Relaxed point defects in Pt2Si3 (P63/mmc)

Each is one defect in a periodic cell, named by the atoms that it adds and removes. Nearby atoms may have rearranged, and its site needn't be the most stable one. Unless it was free, the lattice is the bulk crystal's, which may come from another functional.

P in place of one Pt atom (PPt27Si42), relaxed in r2SCAN:
70
Lattice="-9.7744 3.3859 0 1.9549 -10.1578 0 0 0 12.011" pbc="T T T"
Si 0.005 -9.034 0.719
Si -5.863 -5.637 0.719
Si -7.826 -2.259 0.719
Si -1.955 -5.648 0.829
Si -3.914 -2.255 0.829
Si 0.004 -2.255 0.829
Si -5.865 1.129 0.885
P -7.819 -4.515 1.031
Pt -1.878 -7.917 1.696
Pt 0.031 -4.551 1.665
Pt -3.957 -4.523 1.665
Pt -5.917 -1.187 1.696
Pt -1.939 -1.083 1.665
Pt -7.844 2.332 1.696
Si -1.955 -3.386 2.944
Si -3.902 -6.768 3.024
Si -7.826 0.005 3.024
Si -3.91 -0.008 3.024
Si -0.074 -6.741 3.177
Si -5.801 -3.337 3.177
Si 0.01 -0.079 3.177
Pt -7.819 -4.515 4.094
Pt -2.027 -7.865 4.415
Pt -3.868 -4.477 4.388
Pt -0.053 -4.497 4.388
Pt -1.943 -1.183 4.388
Pt -5.798 -1.084 4.415
Pt -7.814 2.178 4.415
Si -0.011 -9.024 5.139
Si -5.864 -5.655 5.139
Si -7.809 -2.25 5.139
Si -1.967 -5.638 5.286
Si 0.002 -2.27 5.286
Si -3.9 -2.249 5.286
Si -5.865 1.129 5.335
Si -7.819 -4.515 6.544
Si -1.954 -7.906 6.828
Si -3.932 -4.488 6.804
Si -0.012 -4.547 6.804
Si -5.87 -1.127 6.828
Si -1.921 -1.123 6.804
Si -7.816 2.261 6.828
Pt 0.076 -8.992 7.57
Pt -5.935 -5.596 7.57
Pt -7.825 -2.342 7.57
Pt -2.006 -5.634 7.7
Pt 0.017 -2.306 7.7
Pt -3.876 -2.218 7.7
Pt -5.865 1.129 7.753
Si 1.952 -10.153 8.982
Si -3.873 -6.786 9.021
Si 0.006 -6.772 8.982
Si -5.867 -3.391 8.982
Si -7.825 0.039 9.021
Si -3.94 -0.025 9.021
Si -1.955 -3.386 9.076
Pt -0.098 -9.076 10.287
Pt -5.775 -5.704 10.287
Pt -7.811 -2.149 10.287
Pt -1.885 -5.657 10.415
Pt -3.956 -2.311 10.415
Pt -0.023 -2.19 10.415
Pt -5.865 1.129 10.471
Si -7.819 -4.515 10.796
Si -1.955 -7.897 11.287
Si -3.878 -4.552 11.252
Si 0.017 -4.468 11.252
Si -5.861 -1.13 11.287
Si -2.004 -1.138 11.252
Si -7.822 2.255 11.287

P in place of one Si atom (PPt28Si41), relaxed in r2SCAN:
70
Lattice="-9.7744 3.3859 0 1.9549 -10.1578 0 0 0 12.011" pbc="T T T"
Si -4.085 -2.362 0.713
Si -0.172 -9.125 0.766
Si -5.991 -5.716 0.75
Si -2.081 -5.702 0.778
Si -7.945 -2.372 0.782
Si -0.169 -2.34 0.763
Si -6.024 1.064 0.804
Pt -7.999 -4.641 1.646
Pt -4.07 -4.603 1.634
Pt -0.128 -4.609 1.649
Pt -2.198 -1.261 1.608
Pt -6.02 -1.231 1.634
Pt -2.128 -7.964 1.664
Pt -8.013 2.169 1.655
Si 0.027 -6.762 3.007
Si -1.894 -3.347 3.013
Si -7.787 0.01 3.018
Si -3.873 0.022 3.009
P -7.693 -6.699 3.124
Si -3.831 -6.72 3.091
Si -5.785 -3.336 3.059
Pt -3.714 -4.404 4.338
Pt -5.712 -1.022 4.342
Pt -1.751 -1.017 4.303
Pt -1.796 -7.825 4.369
Pt 0.154 -4.46 4.357
Pt -7.61 -4.43 4.353
Pt -7.647 2.372 4.363
Si 0.146 -8.931 5.243
Si -1.816 -5.584 5.242
Si -7.674 -2.19 5.225
Si 0.154 -2.211 5.232
Si -3.736 -2.137 5.175
Si -5.738 1.211 5.244
Si -5.671 -5.543 5.25
Si -1.801 -1.035 6.736
Si -1.846 -7.849 6.798
Si -7.681 -4.455 6.781
Si 0.111 -4.458 6.782
Si -3.765 -4.406 6.761
Si -5.749 -1.071 6.764
Si -7.708 2.339 6.791
Pt -7.694 -2.191 7.65
Pt 0.13 -2.18 7.648
Pt -3.738 -2.135 7.599
Pt 0.152 -8.948 7.656
Pt -1.84 -5.573 7.659
Pt -5.69 -5.541 7.651
Pt -5.759 1.183 7.666
Si -3.928 -6.783 9.022
Si -0.032 -6.792 9.043
Si -5.902 -3.411 9.02
Si -1.992 -3.397 9.014
Si -7.848 -0.023 9.036
Si -3.959 -0.022 9.044
Si -0.039 -0.024 9.027
Pt -6.016 -5.732 10.344
Pt -4.058 -2.34 10.308
Pt -0.161 -9.094 10.356
Pt -2.069 -5.712 10.366
Pt -7.934 -2.345 10.367
Pt -0.137 -2.344 10.352
Pt -6.005 1.085 10.384
Si -7.952 -4.602 11.237
Si -4.034 -4.594 11.215
Si -0.1 -4.588 11.244
Si -5.984 -1.179 11.227
Si -2.088 -1.2 11.211
Si -2.084 -7.952 11.263
Si -7.963 2.189 11.25
